Relaxed structures: P21/c Ba3P14(010) on Pmn21 Cu2CdSiS4(110)

1 cell of Ba3P14(010) on 1 of Cu2CdSiS4(110), with [100] along [001]; the film is strained by −0.5% and −4.8% in the plane and +3.1% along its normal. The learned potential PET-MAD placed the film on the substrate, for up to three pairs of terminations. DFT then relaxed up to 6 Å on each side of the interface, with the rest of the substrate held and the rest of the film rigid, and the same atoms of each slab alone.

The interface (9 Ba, 10 Cd, 20 Cu, 42 P, 40 S and 10 Si atoms), relaxed in r2SCAN+rVV10:
131
Lattice="6.2235 0 0 0 9.9296 0 0 0 60.48" pbc="T T F"
S 3.618 6.314 7.662
S 0.896 8.89 8.155
Cd 5.972 6.706 8.294
Cu 3 8.234 8.621
S 3.854 3.045 8.772
Si 3.15 4.959 9.255
S 0.994 4.838 9.373
Cu 5.929 3.002 9.462
S 4.173 9.624 9.887
Si 0.084 9.465 10.034
S 0.939 1.444 10.426
Cu 3.241 1.719 10.496
S 3.93 5.658 11.16
Cu 6.219 5.879 11.17
Cd 3.143 8.039 11.634
S 0.591 8.066 11.598
Cd 0.011 2.332 12.624
S 3.712 2.282 12.65
Cu 3.109 4.461 12.952
S 0.84 4.693 13.006
Cu 6.221 8.81 13.679
S 3.952 8.902 13.899
Si 3.154 0.931 14.214
S 1.022 0.811 14.355
S 4.133 5.447 14.744
Si 0.042 5.327 14.886
S 0.84 7.286 15.2
Cu 3.109 7.378 15.421
S 3.952 1.565 16.094
Cu 6.221 1.798 16.148
Cd 3.13 3.945 16.519
S 0.595 3.991 16.465
Cd 0.018 8.098 17.477
S 3.707 8.053 17.532
Cu 3.109 0.317 17.848
S 0.84 0.549 17.902
Cu 6.221 4.666 18.575
S 3.952 4.758 18.796
Si 3.154 6.716 19.111
S 1.022 6.597 19.252
S 4.133 1.303 19.641
Si 0.042 1.183 19.782
S 0.84 3.142 20.097
Cu 3.109 3.233 20.317
S 3.952 7.35 20.99
Cu 6.221 7.583 21.044
Cd 3.13 9.73 21.415
S 0.595 9.776 21.361
S 3.707 3.908 22.428
Cd 0.018 3.954 22.374
Cu 3.109 6.102 22.745
S 0.84 6.334 22.799
Cu 6.221 0.522 23.472
S 3.952 0.613 23.692
Si 3.154 2.572 24.007
S 1.022 2.452 24.148
S 4.133 7.088 24.537
Si 0.042 6.968 24.679
S 0.84 8.927 24.993
Cu 3.109 9.019 25.214
S 3.952 3.206 25.887
Cu 6.221 3.439 25.941
S 0.595 5.633 26.259
Cd 3.124 5.58 26.303
Cd 0.02 9.741 27.254
S 3.696 9.696 27.322
Cu 3.092 1.944 27.615
S 0.838 2.187 27.688
Cu 6.22 6.251 28.381
S 3.95 6.43 28.559
Si 3.173 8.373 28.924
S 1.022 8.189 29.101
S 4.157 2.995 29.326
Si 0.073 2.917 29.568
S 0.82 4.833 29.965
Cu 3.097 4.875 30.103
Cu 6.055 9.646 30.248
S 3.938 9.092 30.799
Cd 3.113 1.631 31.15
S 0.585 1.574 31.183
P 3.889 5.525 32.069
Ba 6.079 7.593 32.937
P 5.269 4.121 33.002
P 3.963 2.397 33.425
P 2.312 5.484 33.519
P 2.327 3.426 34.372
P 5.388 5.05 34.975
P 3.293 5.121 35.488
Ba 5.98 1.933 35.817
P 2.269 8.682 35.828
P 0.224 8.705 36.482
P 3.268 0.452 36.867
Ba 0.94 5.673 37.712
P 3.464 8.255 37.708
P 1.843 1.422 38.137
P 0.542 9.622 38.512
P 5.133 3.262 38.711
P 2.021 8.231 39.327
P 3.658 4.654 39.524
P 4.915 6.413 39.935
P 0.337 3.311 40.331
Ba 4.077 0.665 40.356
P 0.109 5.415 41.188
P 3.293 3.715 41.487
P 5.318 3.692 42.183
Ba 2.839 6.857 42.36
P 0.344 0.085 42.555
P 2.37 0.061 43.251
P 5.569 8.281 43.544
P 5.335 0.454 44.415
Ba 1.588 3.104 44.378
P 0.767 7.279 44.795
P 2.022 9.037 45.214
P 3.651 5.47 45.406
P 0.546 0.499 46.026
P 5.125 4.075 46.217
P 3.876 2.311 46.63
P 2.208 5.42 47.02
Ba 4.701 8.061 47.042
P 2.412 3.296 47.854
P 5.485 4.981 48.209
P 3.449 5.002 48.86
Ba 5.963 1.771 48.984
P 2.26 8.751 49.351
P 0.177 8.728 49.894
P 3.172 0.523 50.523
Ba 1.095 5.905 50.871
P 3.323 8.38 51.396
P 1.595 1.473 51.588
P 0.324 9.643 51.922
P 1.773 8.275 52.846

The strained slab of P21/c Ba3P14(010) alone (9 Ba and 42 P atoms), relaxed in r2SCAN+rVV10:
51
Lattice="6.2235 0 0 0 9.9296 0 0 0 34.56" pbc="T T F"
P 3.88 5.368 6.808
P 5.35 4.016 7.697
P 4.087 2.263 8.054
P 2.346 5.273 8.287
Ba 4.582 7.723 8.749
P 2.525 3.215 9.165
P 5.527 4.945 9.742
P 3.458 4.92 10.336
Ba 5.952 1.981 10.636
P 2.23 8.696 10.781
P 0.194 8.703 11.431
P 3.254 0.464 11.785
Ba 0.992 5.627 12.55
P 3.464 8.272 12.633
P 1.812 1.43 13.039
P 0.543 9.615 13.426
P 5.134 3.256 13.625
P 2.021 8.225 14.24
P 3.659 4.648 14.437
P 4.915 6.407 14.848
P 0.338 3.305 15.245
Ba 4.078 0.659 15.27
P 0.109 5.409 16.102
P 3.294 3.709 16.4
P 5.318 3.686 17.097
Ba 2.839 6.851 17.273
P 0.344 0.078 17.469
P 2.37 0.055 18.165
P 5.569 8.275 18.458
P 5.335 0.448 19.328
Ba 1.589 3.098 19.292
P 0.768 7.272 19.709
P 2.022 9.031 20.128
P 3.652 5.464 20.319
P 0.546 0.492 20.94
P 5.125 4.069 21.131
P 3.876 2.305 21.544
P 2.209 5.414 21.934
Ba 4.702 8.055 21.956
P 2.413 3.29 22.768
P 5.485 4.975 23.123
P 3.45 4.996 23.773
Ba 5.963 1.765 23.898
P 2.261 8.745 24.265
P 0.177 8.722 24.808
P 3.172 0.517 25.437
Ba 1.095 5.899 25.785
P 3.323 8.374 26.31
P 1.595 1.467 26.502
P 0.324 9.636 26.835
P 1.774 8.269 27.759
